Relaxed structures from a DFT study of these cases:
- MoCl5 adsorbed on a full inhibitor layer of butyl(dimethylamino)dimethylsilane (bound by SiMe2(nBu)(NMe2) + H* → SiC6H15* + C2H7N; 2.7 per nm²) on amorphous Al2O3 with 7.2 OH per nm²
- the reaction O-[C6H15Si]* + MoCl5 → O-MoCl4* + [C6H15Si]Cl at a full inhibitor layer of butyl(dimethylamino)dimethylsilane (bound by SiMe2(nBu)(NMe2) + H* → SiC6H15* + C2H7N; 2.7 per nm²) on amorphous Al2O3 with 7.2 OH per nm²
- the reaction O-H* + MoCl5 → O-MoCl4* + HCl at a full inhibitor layer of butyl(dimethylamino)dimethylsilane (bound by SiMe2(nBu)(NMe2) + H* → SiC6H15* + C2H7N; 2.7 per nm²) on amorphous Al2O3 with 7.2 OH per nm²
- MoCl5 adsorbed on a full inhibitor layer of butyl(dimethylamino)dimethylsilane (bound by SiMe2(nBu)(NMe2) + H* → SiC6H15* + C2H7N; 2.7 per nm²), less one molecule per cell, on amorphous Al2O3 with 7.2 OH per nm²
- the reaction O-H* + MoCl5 → O-MoCl4* + HCl at a full inhibitor layer of butyl(dimethylamino)dimethylsilane (bound by SiMe2(nBu)(NMe2) + H* → SiC6H15* + C2H7N; 2.7 per nm²), less one molecule per cell, on amorphous Al2O3 with 7.2 OH per nm²
- the reaction MoCl5 → MoCl4* + Cl* at a full inhibitor layer of butyl(dimethylamino)dimethylsilane (bound by SiMe2(nBu)(NMe2) + H* → SiC6H15* + C2H7N; 2.7 per nm²), less one molecule per cell, on amorphous Al2O3 with 7.2 OH per nm²
- the reaction O-[C6H15Si]* + MoCl5 → O-MoCl4* + [C6H15Si]Cl at a full inhibitor layer of butyl(dimethylamino)dimethylsilane (bound by SiMe2(nBu)(NMe2) + H* → SiC6H15* + C2H7N; 2.7 per nm²), less one molecule per cell, on amorphous Al2O3 with 7.2 OH per nm²

They can include metastable forms and reference structures, such as a clean host or a free molecule. Learned potentials proposed many of the starting structures, and made any amorphous part.

A slab (Al36C18Cl5H56MoO61Si3, net moment 1 μB), relaxed in r2SCAN+rVV10 with the first 52 atoms held:
180
Lattice="10.3634 0 0 -0.0736 10.699 0 0 0 32.5" pbc="T T F"
H 0.559 4.656 6
H 9.607 0.713 6.199
H 5.632 10.403 6.731
O 0.467 5.129 6.829
O 9.748 10.666 6.761
H 9.216 6.821 7.071
O 5.081 10.394 7.52
H 5.85 3.325 7.611
H 1.074 0.032 7.696
O 8.667 6.339 7.703
O 9.895 2.857 7.856
O 7.309 9.059 7.923
O 7.394 1.112 8.008
O 5.21 2.731 8.013
O 2.407 3.369 8.13
Al 9.449 4.684 8.081
Al 1.776 5.05 8.104
O 2.843 6.349 8.106
Al 8.641 10.293 8.097
O 1.708 0.529 8.281
Al 1.059 2.227 8.485
Al 5.694 1.061 8.626
O 7.882 4.029 8.639
O 9.609 8.793 8.656
Al 8.473 2.212 8.85
Al 5.698 9.097 8.78
Al 8.071 7.672 8.858
O 3.776 9.044 9.201
Al 3.864 3.176 9.336
O 0.419 4.942 9.326
O 9.387 0.712 9.424
Al 3.141 7.388 9.432
O 4.031 1.361 9.509
O 6.329 7.542 9.528
Al 2.936 10.63 9.5
O 5.972 10.427 9.972
Al 6.879 4.149 10.114
O 0.801 2.328 10.245
O 5.134 4.168 10.174
Al 10.305 8.272 10.16
O 1.593 7.613 10.329
O 9.011 7.104 10.36
O 7.605 2.534 10.503
O 2.728 4.054 10.619
Al 0.226 0.58 10.739
O 4.096 6.629 10.674
Al 0.954 4.024 10.781
O 1.936 10.629 10.955
O 7.274 5.504 11.122
Al 5.875 6.843 11.183
O 9.971 9.604 11.252
Al 4.009 4.947 11.604
Al 5.886 10.128 11.645
Al 8.888 5.929 11.695
O 10.053 4.546 11.949
Al 8.017 1.816 12.088
Al 1.996 7.276 12.092
O 9.746 1.325 12.213
O 6.375 8.453 12.181
O 4.388 10.523 12.522
O 6.897 0.549 12.576
O 2.471 5.649 12.562
O 5.236 5.962 12.61
O 0.278 7.443 12.68
Al 2.548 10.386 12.701
O 4.514 3.562 12.768
Al 10.087 9.137 12.897
O 2.741 8.53 13.093
O 7.632 3.119 13.182
O 2.304 1.422 13.329
O 8.619 5.937 13.501
O 0.878 10.22 13.54
Al 0.396 1.201 13.718
Al 3.487 2.588 13.827
Al 6.011 3.324 13.785
Al 9.674 4.368 13.804
Al 7.069 8.519 13.855
O 8.818 8.638 13.975
Al 5.325 0.226 14.067
O 0.294 2.915 14.341
Al 2.265 5.355 14.308
Al 5.132 6.136 14.311
O 5.057 1.908 14.505
O 0.545 5.514 14.523
Al 9.971 7.049 14.455
H 1.238 3.253 14.658
O 2.614 3.737 14.792
O 6.5 7.143 14.757
O 6.603 9.986 14.791
O 9.407 0.913 14.933
O 6.046 4.713 14.907
O 3.501 6.553 14.859
O 3.842 9.995 14.948
Al 2.85 8.308 14.982
Al 7.638 5.634 15.079
O 1 8.028 15.224
O 8.656 4.153 15.335
Al 8.031 10.663 15.664
Al 9.157 2.519 15.846
O 8.846 6.759 15.927
H 3.787 10.186 15.897
H 0.911 8.102 16.184
O 7.581 1.596 16.299
H 8.542 7.594 16.329
O 3.016 8.407 16.751
H 2.605 2.187 16.938
O 8.442 9.528 16.89
H 6.964 1.823 16.998
H 6.114 7.514 17.095
H 4.98 6.146 17.193
H 5.115 2.136 17.348
O 10.127 2.542 17.251
H 1.678 5.47 17.271
H 6.388 4.231 17.399
H 10.281 5.427 17.35
H 3.755 4.26 17.483
C 5.354 7.032 17.714
H 5.367 10.202 17.781
H 0.679 0.281 17.87
C 0.829 5.147 17.881
H 1.082 9.281 17.925
C 2.538 2.553 17.971
Si 3.939 8.2 18.076
Si 0.822 3.303 18.222
C 3.726 3.476 18.249
C 5.069 2.748 18.261
C 6.265 3.692 18.34
Si 9.006 9.642 18.441
C 0.464 10.039 18.41
C 4.643 9.873 18.536
H 2.601 1.665 18.611
H 7.203 3.175 18.569
H 5.827 6.684 18.632
H 9.051 7.205 18.558
H 3.85 10.622 18.594
H 0.87 5.717 18.812
H 8.571 1.293 18.97
H 5.09 2.036 19.095
H 6.117 4.438 19.123
H 3.601 3.995 19.21
H 7.565 7.847 19.21
C 8.653 7.983 19.224
H 7.144 0.284 19.306
C 8.233 0.332 19.366
H 2.929 6.407 19.398
H 1.919 7.83 19.428
H 0.856 10.174 19.424
C 2.958 7.497 19.522
H 5.161 9.866 19.499
C 0.307 3.02 19.999
H 0.33 1.956 20.249
H 9.652 3.378 20.177
H 8.503 0.305 20.426
H 9.203 5.606 20.39
H 5.603 7.717 20.625
C 9.176 7.732 20.638
H 0.972 3.544 20.692
H 10.265 7.865 20.668
C 3.466 7.818 20.936
H 4.855 6.177 21.016
H 7.746 6.217 21.147
C 8.837 6.328 21.129
H 3.491 8.905 21.092
Cl 3.172 1.171 21.344
C 4.843 7.25 21.263
H 8.76 8.47 21.336
Cl 6.348 3.573 21.745
H 2.753 7.427 21.673
Cl 3.255 4.201 22.386
Mo 4.651 2.36 22.521
C 9.421 6.004 22.496
H 0.148 6.079 22.48
Cl 6.024 0.503 22.631
C 5.224 7.44 22.723
H 9.168 4.99 22.815
H 6.224 7.054 22.934
H 5.215 8.5 22.99
H 9.053 6.696 23.257
H 4.52 6.925 23.38
Cl 4.339 2.277 24.728

A slab (Al36C18Cl5H56MoO61Si3, net moment 1 μB), relaxed in r2SCAN+rVV10 with the first 52 atoms held:
180
Lattice="10.3634 0 0 -0.0736 10.699 0 0 0 32.5" pbc="T T F"
H 0.559 4.656 6
H 9.607 0.713 6.199
H 5.632 10.403 6.731
O 0.467 5.129 6.829
O 9.748 10.666 6.761
H 9.216 6.821 7.071
O 5.081 10.394 7.52
H 5.85 3.325 7.611
H 1.074 0.032 7.696
O 8.667 6.339 7.703
O 9.895 2.857 7.856
O 7.309 9.059 7.923
O 7.394 1.112 8.008
O 5.21 2.731 8.013
O 2.407 3.369 8.13
Al 9.449 4.684 8.081
Al 1.776 5.05 8.104
O 2.843 6.349 8.106
Al 8.641 10.293 8.097
O 1.708 0.529 8.281
Al 1.059 2.227 8.485
Al 5.694 1.061 8.626
O 7.882 4.029 8.639
O 9.609 8.793 8.656
Al 8.473 2.212 8.85
Al 5.698 9.097 8.78
Al 8.071 7.672 8.858
O 3.776 9.044 9.201
Al 3.864 3.176 9.336
O 0.419 4.942 9.326
O 9.387 0.712 9.424
Al 3.141 7.388 9.432
O 4.031 1.361 9.509
O 6.329 7.542 9.528
Al 2.936 10.63 9.5
O 5.972 10.427 9.972
Al 6.879 4.149 10.114
O 0.801 2.328 10.245
O 5.134 4.168 10.174
Al 10.305 8.272 10.16
O 1.593 7.613 10.329
O 9.011 7.104 10.36
O 7.605 2.534 10.503
O 2.728 4.054 10.619
Al 0.226 0.58 10.739
O 4.096 6.629 10.674
Al 0.954 4.024 10.781
O 1.936 10.629 10.955
O 7.274 5.504 11.122
Al 5.875 6.843 11.183
O 9.971 9.604 11.252
Al 4.009 4.947 11.604
Al 5.889 10.117 11.638
Al 8.89 5.931 11.699
O 10.054 4.545 11.954
Al 8.012 1.814 12.088
Al 1.99 7.272 12.088
O 9.74 1.323 12.218
O 6.379 8.447 12.185
O 4.391 10.529 12.488
O 6.887 0.547 12.581
O 2.469 5.649 12.565
O 5.236 5.967 12.614
O 0.272 7.436 12.677
Al 2.554 10.391 12.706
O 4.51 3.566 12.76
Al 10.088 9.133 12.899
O 2.736 8.531 13.076
O 7.623 3.118 13.176
O 2.295 1.431 13.317
O 8.615 5.938 13.506
O 0.876 10.221 13.545
Al 0.392 1.2 13.722
Al 3.481 2.592 13.815
Al 6.005 3.336 13.775
Al 9.676 4.367 13.811
Al 7.064 8.51 13.865
Al 5.342 0.243 14.026
O 8.813 8.634 13.974
Al 2.265 5.361 14.312
Al 5.127 6.144 14.316
O 0.288 2.91 14.36
O 5.056 1.914 14.49
O 0.544 5.513 14.535
Al 9.964 7.046 14.462
H 1.233 3.25 14.674
O 2.614 3.739 14.785
O 6.492 7.145 14.787
O 6.589 9.98 14.789
O 9.4 0.908 14.948
O 6.042 4.72 14.9
O 3.497 6.571 14.856
O 3.804 10.045 14.872
Al 2.842 8.329 14.957
Al 7.633 5.633 15.083
O 0.993 8.028 15.209
O 8.643 4.146 15.329
Al 8.021 10.647 15.666
Al 9.131 2.513 15.842
H 3.69 10.322 15.793
O 8.85 6.745 15.939
H 0.907 8.146 16.165
O 7.548 1.581 16.291
H 8.547 7.579 16.346
O 2.991 8.481 16.712
H 6.847 1.852 16.888
H 5.006 2.934 16.887
O 8.471 9.484 16.861
H 3.819 5.117 16.994
H 6.155 8.341 17.128
O 10.063 2.557 17.278
H 2.499 3.01 17.319
H 1.246 5.186 17.321
H 5.001 0.251 17.423
H 6.056 4.151 17.639
H 5.419 6.851 17.748
H 1.075 9.657 17.683
H 0.523 0.61 17.827
C 5.13 3.584 17.759
C 3.925 4.503 17.895
C 5.542 7.924 17.928
H 3.327 0.5 17.961
H 8.477 5.189 17.969
Si 3.878 8.764 18.044
C 2.639 3.73 18.133
C 1.393 4.614 18.248
C 4.17 10.63 18.151
C 0.442 10.317 18.283
Si 9.075 9.642 18.395
H 5.233 2.951 18.646
Si 10.251 3.543 18.561
H 4.083 5.2 18.724
C 8.668 4.503 18.796
H 9.915 7.356 18.756
H 7.836 3.793 18.867
H 6.094 8.031 18.866
H 8.029 1.092 18.956
H 2.759 3.137 19.05
H 4.613 0.247 19.13
H 1.526 5.352 19.05
H 8.223 7.439 19.189
C 9.17 7.984 19.265
H 1.905 8.054 19.309
H 0.906 10.395 19.27
H 6.904 10.405 19.297
C 8.005 0.075 19.356
C 2.965 8.142 19.57
H 8.68 5.083 19.718
H 3.309 7.115 19.753
H 1.067 1.946 20.103
C 0.194 2.599 20.15
H 8.281 0.127 20.412
H 9.699 1.988 20.434
Cl 6.049 5.587 20.733
C 9.557 8.148 20.743
H 5.235 9.359 20.676
H 2.797 9.993 20.686
H 0.078 8.793 20.833
H 0.268 6.295 20.942
C 3.118 8.957 20.858
H 0.363 3.319 20.958
Cl 6.037 2.377 21.278
H 8.752 8.671 21.273
H 8.947 6.207 21.432
C 4.534 8.969 21.424
C 9.84 6.839 21.473
H 4.85 7.935 21.611
H 2.446 8.562 21.629
Cl 3.057 4.946 21.662
Mo 5.064 4.137 22.237
H 4.436 0.127 22.53
C 4.652 9.785 22.702
C 10.238 7.05 22.928
H 0.789 7.642 23.008
H 5.673 9.785 23.091
H 0.046 6.1 23.44
H 9.453 7.583 23.471
H 3.997 9.39 23.483
Cl 4.047 2.784 23.804
Cl 6.153 5.199 23.878

A slab (Al36C18Cl5H56MoO61Si3, net moment 1 μB), relaxed in r2SCAN+rVV10 with the first 52 atoms held:
180
Lattice="10.3634 0 0 -0.0736 10.699 0 0 0 32.5" pbc="T T F"
H 0.559 4.656 6
H 9.607 0.713 6.199
H 5.632 10.403 6.731
O 0.467 5.129 6.829
O 9.748 10.666 6.761
H 9.216 6.821 7.071
O 5.081 10.394 7.52
H 5.85 3.325 7.611
H 1.074 0.032 7.696
O 8.667 6.339 7.703
O 9.895 2.857 7.856
O 7.309 9.059 7.923
O 7.394 1.112 8.008
O 5.21 2.731 8.013
O 2.407 3.369 8.13
Al 9.449 4.684 8.081
Al 1.776 5.05 8.104
O 2.843 6.349 8.106
Al 8.641 10.293 8.097
O 1.708 0.529 8.281
Al 1.059 2.227 8.485
Al 5.694 1.061 8.626
O 7.882 4.029 8.639
O 9.609 8.793 8.656
Al 8.473 2.212 8.85
Al 5.698 9.097 8.78
Al 8.071 7.672 8.858
O 3.776 9.044 9.201
Al 3.864 3.176 9.336
O 0.419 4.942 9.326
O 9.387 0.712 9.424
Al 3.141 7.388 9.432
O 4.031 1.361 9.509
O 6.329 7.542 9.528
Al 2.936 10.63 9.5
O 5.972 10.427 9.972
Al 6.879 4.149 10.114
O 0.801 2.328 10.245
O 5.134 4.168 10.174
Al 10.305 8.272 10.16
O 1.593 7.613 10.329
O 9.011 7.104 10.36
O 7.605 2.534 10.503
O 2.728 4.054 10.619
Al 0.226 0.58 10.739
O 4.096 6.629 10.674
Al 0.954 4.024 10.781
O 1.936 10.629 10.955
O 7.274 5.504 11.122
Al 5.875 6.843 11.183
O 9.971 9.604 11.252
Al 4.009 4.947 11.604
Al 5.888 10.117 11.638
Al 8.889 5.929 11.698
O 10.056 4.546 11.955
Al 8.012 1.814 12.088
Al 1.995 7.274 12.088
O 9.74 1.322 12.22
O 6.379 8.447 12.184
O 4.39 10.53 12.489
O 6.889 0.544 12.583
O 2.471 5.65 12.564
O 5.238 5.966 12.613
O 0.278 7.442 12.682
Al 2.554 10.394 12.705
O 4.511 3.567 12.759
Al 10.09 9.137 12.899
O 2.741 8.533 13.076
O 7.621 3.116 13.176
O 2.294 1.433 13.315
O 8.62 5.942 13.504
O 0.877 10.224 13.548
Al 0.391 1.204 13.727
Al 3.481 2.592 13.813
Al 6.005 3.337 13.776
Al 9.682 4.37 13.813
Al 7.068 8.51 13.861
Al 5.345 0.241 14.027
O 8.816 8.64 13.974
Al 2.27 5.36 14.312
Al 5.131 6.142 14.315
O 0.291 2.913 14.363
O 5.057 1.913 14.485
O 0.549 5.515 14.536
Al 9.973 7.05 14.46
H 1.235 3.251 14.676
O 2.62 3.739 14.787
O 6.496 7.145 14.782
O 6.591 9.976 14.789
O 6.044 4.719 14.904
O 3.502 6.568 14.854
O 3.813 10.044 14.879
O 9.4 0.917 14.958
Al 2.854 8.328 14.955
Al 7.636 5.639 15.081
O 1.006 8.028 15.216
O 8.64 4.151 15.322
Al 8.021 10.645 15.664
H 3.716 10.297 15.808
Al 9.105 2.517 15.851
O 8.858 6.752 15.933
H 0.924 8.124 16.175
O 7.519 1.578 16.269
H 8.558 7.585 16.344
O 3.028 8.47 16.708
H 4.79 2.818 16.805
H 6.804 1.843 16.853
O 8.487 9.493 16.864
H 3.741 5.059 17.036
H 6.218 8.209 17.196
O 9.975 2.583 17.321
H 2.34 2.985 17.34
H 1.18 5.204 17.327
H 5.125 0.127 17.511
H 5.929 3.941 17.568
H 5.366 6.707 17.597
H 1.137 9.737 17.586
C 4.976 3.421 17.699
H 0.548 0.669 17.8
C 3.836 4.406 17.91
H 8.412 5.302 17.925
C 5.544 7.739 17.915
H 3.47 0.417 18.087
Si 3.922 8.665 18.05
C 2.511 3.699 18.154
C 0.504 10.362 18.222
C 4.293 10.505 18.237
C 1.3 4.636 18.26
Si 9.15 9.656 18.374
H 5.065 2.743 18.552
Si 10.125 3.613 18.578
H 7.701 3.851 18.663
C 8.525 4.57 18.727
H 10.028 7.374 18.726
H 4.065 5.063 18.757
H 8.043 1.063 18.948
H 6.057 7.695 18.879
H 2.6 3.099 19.071
H 1.459 5.374 19.055
H 8.332 7.441 19.14
H 4.759 0.063 19.225
C 9.272 7.994 19.23
H 0.994 10.422 19.199
H 1.887 8.142 19.295
C 8.104 0.063 19.385
H 7.023 10.341 19.431
C 2.951 8.034 19.531
H 3.13 6.952 19.584
H 8.418 5.091 19.679
H 0.756 1.911 20.126
C 0.023 2.715 20.201
H 8.47 0.172 20.409
H 9.458 2.293 20.59
C 9.637 8.152 20.716
H 5.376 8.941 20.684
H 0.103 8.863 20.833
H 0.393 3.431 20.945
H 0.532 6.422 20.904
C 3.244 8.664 20.895
H 3.028 9.741 20.865
Cl 6.176 2.327 21.08
H 8.789 8.598 21.249
H 9.214 6.124 21.3
C 10.023 6.852 21.413
H 4.916 7.394 21.363
C 4.675 8.467 21.381
Cl 3.22 4.955 21.554
H 2.565 8.247 21.65
Cl 3.192 1.798 22.077
Mo 4.731 3.506 22.319
Cl 6.298 5.202 22.464
C 4.904 9.021 22.778
H 4.684 10.093 22.809
C -0.041 7.042 22.894
H 0.757 7.773 23.047
H 5.936 8.879 23.104
H 0.265 6.107 23.366
H 9.439 7.407 23.424
H 4.253 8.53 23.505
Cl 4.901 3.117 24.506

A slab (Al36C18H56O61Si3), relaxed in r2SCAN+rVV10 with the first 52 atoms held:
174
Lattice="10.3634 0 0 -0.0736 10.699 0 0 0 30" pbc="T T F"
H 0.559 4.656 6
H 9.607 0.713 6.199
H 5.632 10.403 6.731
O 0.467 5.129 6.829
O 9.748 10.666 6.761
H 9.216 6.821 7.071
O 5.081 10.394 7.52
H 5.85 3.325 7.611
H 1.074 0.032 7.696
O 8.667 6.339 7.703
O 9.895 2.857 7.856
O 7.309 9.059 7.923
O 7.394 1.112 8.008
O 5.21 2.731 8.013
O 2.407 3.369 8.13
Al 9.449 4.684 8.081
Al 1.776 5.05 8.104
O 2.843 6.349 8.106
Al 8.641 10.293 8.097
O 1.708 0.529 8.281
Al 1.059 2.227 8.485
Al 5.694 1.061 8.626
O 7.882 4.029 8.639
O 9.609 8.793 8.656
Al 8.473 2.212 8.85
Al 5.698 9.097 8.78
Al 8.071 7.672 8.858
O 3.776 9.044 9.201
Al 3.864 3.176 9.336
O 0.419 4.942 9.326
O 9.387 0.712 9.424
Al 3.141 7.388 9.432
O 4.031 1.361 9.509
O 6.329 7.542 9.528
Al 2.936 10.63 9.5
O 5.972 10.427 9.972
Al 6.879 4.149 10.114
O 0.801 2.328 10.245
O 5.134 4.168 10.174
Al 10.305 8.272 10.16
O 1.593 7.613 10.329
O 9.011 7.104 10.36
O 7.605 2.534 10.503
O 2.728 4.054 10.619
Al 0.226 0.58 10.739
O 4.096 6.629 10.674
Al 0.954 4.024 10.781
O 1.936 10.629 10.955
O 7.274 5.504 11.122
Al 5.875 6.843 11.183
O 9.971 9.604 11.252
Al 4.009 4.947 11.604
Al 5.889 10.118 11.638
Al 8.889 5.93 11.697
O 10.055 4.546 11.954
Al 8.012 1.815 12.088
Al 1.993 7.272 12.088
O 9.74 1.323 12.219
O 6.377 8.448 12.184
O 4.39 10.53 12.49
O 6.889 0.546 12.582
O 2.471 5.649 12.566
O 5.237 5.966 12.614
O 0.274 7.438 12.678
Al 2.554 10.393 12.705
O 4.51 3.567 12.762
Al 10.09 9.135 12.898
O 2.738 8.532 13.076
O 7.621 3.118 13.177
O 2.296 1.432 13.318
O 8.618 5.94 13.505
O 0.877 10.223 13.545
Al 0.393 1.203 13.723
Al 3.481 2.593 13.818
Al 6.005 3.335 13.779
Al 9.68 4.37 13.812
Al 7.066 8.51 13.861
Al 5.342 0.242 14.029
O 8.815 8.638 13.973
Al 2.268 5.36 14.314
Al 5.129 6.142 14.315
O 0.291 2.913 14.36
O 5.056 1.913 14.492
O 0.546 5.514 14.536
Al 9.967 7.048 14.459
H 1.234 3.252 14.676
O 2.618 3.74 14.791
O 6.494 7.145 14.781
O 6.59 9.978 14.789
O 6.042 4.719 14.907
O 3.499 6.57 14.858
O 3.809 10.042 14.879
O 9.404 0.914 14.952
Al 2.844 8.327 14.955
Al 7.635 5.636 15.081
O 0.995 8.03 15.208
O 8.642 4.149 15.324
Al 8.023 10.648 15.661
Al 9.124 2.518 15.847
H 3.7 10.31 15.802
O 8.852 6.75 15.935
H 0.912 8.137 16.166
O 7.539 1.583 16.278
H 8.551 7.585 16.343
O 2.995 8.471 16.711
H 6.84 1.846 16.881
H 4.955 2.825 16.944
O 8.479 9.492 16.86
H 3.866 5.074 17.089
H 6.125 8.278 17.06
O 10.031 2.581 17.295
H 2.484 2.996 17.328
H 1.286 5.194 17.354
H 5.018 0.2 17.49
H 1.09 9.693 17.629
H 6.053 4.02 17.655
H 5.432 6.79 17.729
H 0.543 0.644 17.809
C 5.12 3.474 17.81
H 8.511 5.271 17.949
C 5.55 7.866 17.892
C 3.943 4.426 17.97
Si 3.887 8.706 18.047
H 3.355 0.444 18.056
C 2.627 3.689 18.165
C 0.468 10.345 18.25
C 4.194 10.561 18.216
C 1.402 4.605 18.274
Si 9.099 9.676 18.384
Si 10.226 3.581 18.57
H 5.234 2.843 18.698
H 7.813 3.881 18.808
C 8.659 4.575 18.777
H 4.119 5.087 18.826
H 9.94 7.391 18.788
H 6.144 7.996 18.799
H 8.047 1.126 18.922
H 2.71 3.07 19.067
H 1.543 5.327 19.088
H 4.653 0.139 19.2
H 8.248 7.487 19.211
H 0.951 10.408 19.229
C 8.036 0.117 19.339
C 9.195 8.032 19.28
H 1.89 8.139 19.329
H 6.937 10.438 19.299
C 2.96 8.036 19.54
H 3.14 6.955 19.571
H 8.643 5.147 19.704
H 0.93 1.898 20.093
C 0.134 2.641 20.168
H 8.322 0.192 20.39
H 9.594 2.131 20.502
H 5.219 6.593 20.526
H 5.372 9.094 20.665
C 9.574 8.223 20.756
H 0.094 8.871 20.84
C 3.267 8.659 20.907
H 2.983 9.717 20.894
H 0.418 3.352 20.951
H 0.307 6.391 21.005
H 8.766 8.756 21.272
C 4.725 8.546 21.359
H 8.98 6.28 21.459
C 9.86 6.93 21.511
C 5.221 7.111 21.487
H 2.635 8.187 21.67
H 6.242 7.079 21.872
H 4.588 6.539 22.172
H 4.83 9.05 22.324
C 10.222 7.173 22.97
H 0.734 7.821 23.054
H 0.081 6.241 23.491
H 9.401 7.663 23.498

A slab (Al36C18H56O61Si3), relaxed in r2SCAN+rVV10 with the first 52 atoms held:
174
Lattice="10.3634 0 0 -0.0736 10.699 0 0 0 30" pbc="T T F"
H 0.559 4.656 6
H 9.607 0.713 6.199
H 5.632 10.403 6.731
O 0.467 5.129 6.829
O 9.748 10.666 6.761
H 9.216 6.821 7.071
O 5.081 10.394 7.52
H 5.85 3.325 7.611
H 1.074 0.032 7.696
O 8.667 6.339 7.703
O 9.895 2.857 7.856
O 7.309 9.059 7.923
O 7.394 1.112 8.008
O 5.21 2.731 8.013
O 2.407 3.369 8.13
Al 9.449 4.684 8.081
Al 1.776 5.05 8.104
O 2.843 6.349 8.106
Al 8.641 10.293 8.097
O 1.708 0.529 8.281
Al 1.059 2.227 8.485
Al 5.694 1.061 8.626
O 7.882 4.029 8.639
O 9.609 8.793 8.656
Al 8.473 2.212 8.85
Al 5.698 9.097 8.78
Al 8.071 7.672 8.858
O 3.776 9.044 9.201
Al 3.864 3.176 9.336
O 0.419 4.942 9.326
O 9.387 0.712 9.424
Al 3.141 7.388 9.432
O 4.031 1.361 9.509
O 6.329 7.542 9.528
Al 2.936 10.63 9.5
O 5.972 10.427 9.972
Al 6.879 4.149 10.114
O 0.801 2.328 10.245
O 5.134 4.168 10.174
Al 10.305 8.272 10.16
O 1.593 7.613 10.329
O 9.011 7.104 10.36
O 7.605 2.534 10.503
O 2.728 4.054 10.619
Al 0.226 0.58 10.739
O 4.096 6.629 10.674
Al 0.954 4.024 10.781
O 1.936 10.629 10.955
O 7.274 5.504 11.122
Al 5.875 6.843 11.183
O 9.971 9.604 11.252
Al 4.009 4.947 11.604
Al 5.887 10.128 11.645
Al 8.889 5.93 11.697
O 10.049 4.543 11.947
Al 8.019 1.818 12.087
Al 1.992 7.274 12.087
O 9.745 1.32 12.217
O 6.374 8.453 12.187
O 4.386 10.522 12.517
O 6.892 0.557 12.575
O 2.468 5.649 12.555
O 5.237 5.962 12.612
O 0.272 7.436 12.674
Al 2.545 10.384 12.7
O 4.524 3.559 12.76
Al 10.082 9.132 12.897
O 2.737 8.528 13.087
O 7.646 3.125 13.185
O 2.303 1.417 13.327
O 8.61 5.928 13.506
O 0.873 10.215 13.543
Al 0.391 1.194 13.724
Al 3.491 2.584 13.81
Al 6.018 3.323 13.782
Al 9.658 4.354 13.803
Al 7.064 8.516 13.866
O 8.815 8.627 13.973
Al 5.321 0.227 14.061
O 0.289 2.909 14.341
Al 2.257 5.357 14.298
Al 5.133 6.131 14.315
O 5.06 1.908 14.5
O 0.537 5.505 14.518
Al 9.966 7.041 14.45
H 1.237 3.251 14.643
O 2.612 3.736 14.762
O 6.493 7.143 14.776
O 6.6 9.993 14.789
O 6.049 4.708 14.91
O 3.498 6.547 14.851
O 3.836 9.994 14.939
O 9.406 0.911 14.952
Al 2.851 8.302 14.97
Al 7.638 5.628 15.092
O 1.001 8.016 15.216
O 8.659 4.148 15.353
Al 8.015 10.676 15.677
Al 9.179 2.521 15.868
O 8.848 6.757 15.931
H 3.781 10.186 15.887
H 0.913 8.078 16.178
O 7.592 1.61 16.33
H 8.538 7.597 16.319
O 3.03 8.393 16.736
H 2.828 2.769 16.833
O 8.403 9.516 16.888
H 6.916 1.858 16.967
H 6.045 7.252 17.132
H 5.222 3.342 17.173
O 10.184 2.537 17.251
H 0.038 5.391 17.293
H 1.8 5.453 17.374
H 4.852 5.948 17.354
H 5.45 10.06 17.681
H 0.626 0.269 17.816
C 5.262 6.865 17.789
H 1.072 9.282 17.821
C 2.627 2.586 17.894
C 0.901 5.12 17.905
H 2.619 1.497 18.031
H 5.246 1.826 18.073
Si 3.927 8.149 18.069
C 5.15 2.916 18.182
Si 0.902 3.269 18.225
C 0.455 10.015 18.344
Si 9.001 9.61 18.427
H 8.968 7.164 18.509
C 4.762 9.773 18.486
H 7.264 3.295 18.626
H 4.027 10.572 18.616
C 3.751 3.211 18.728
H 5.726 6.597 18.741
H 3.629 4.302 18.769
H 0.848 5.692 18.834
H 8.616 1.262 18.988
C 6.273 3.453 19.064
H 6.16 4.526 19.223
C 8.652 7.947 19.211
H 7.184 0.28 19.349
H 7.562 7.845 19.291
H 1.837 7.887 19.306
H 0.884 10.143 19.343
C 8.274 0.302 19.383
H 5.351 9.716 19.404
H 2.848 6.495 19.535
C 2.866 7.59 19.522
H 3.689 2.864 19.767
C 0.448 2.943 20.01
H 6.27 2.968 20.043
H 9.785 3.254 20.226
H 0.527 1.88 20.253
H 9.183 5.546 20.31
H 8.575 0.263 20.435
H 0.02 7.764 20.492
C 9.294 7.669 20.57
H 1.108 3.493 20.687
H 4.439 5.513 20.735
H 5.406 7.829 20.765
C 3.263 8.118 20.907
H 3.314 9.212 20.881
C 8.962 6.276 21.097
H 7.882 6.209 21.276
H 8.979 8.42 21.306
C 4.587 7.57 21.445
H 2.477 7.871 21.632
C 4.571 6.062 21.669
H 5.503 5.716 22.12
H 0.443 5.936 22.176
H 3.752 5.778 22.336
C 9.728 5.915 22.36
H 4.814 8.071 22.392
H 9.474 4.916 22.716
H 9.518 6.623 23.166
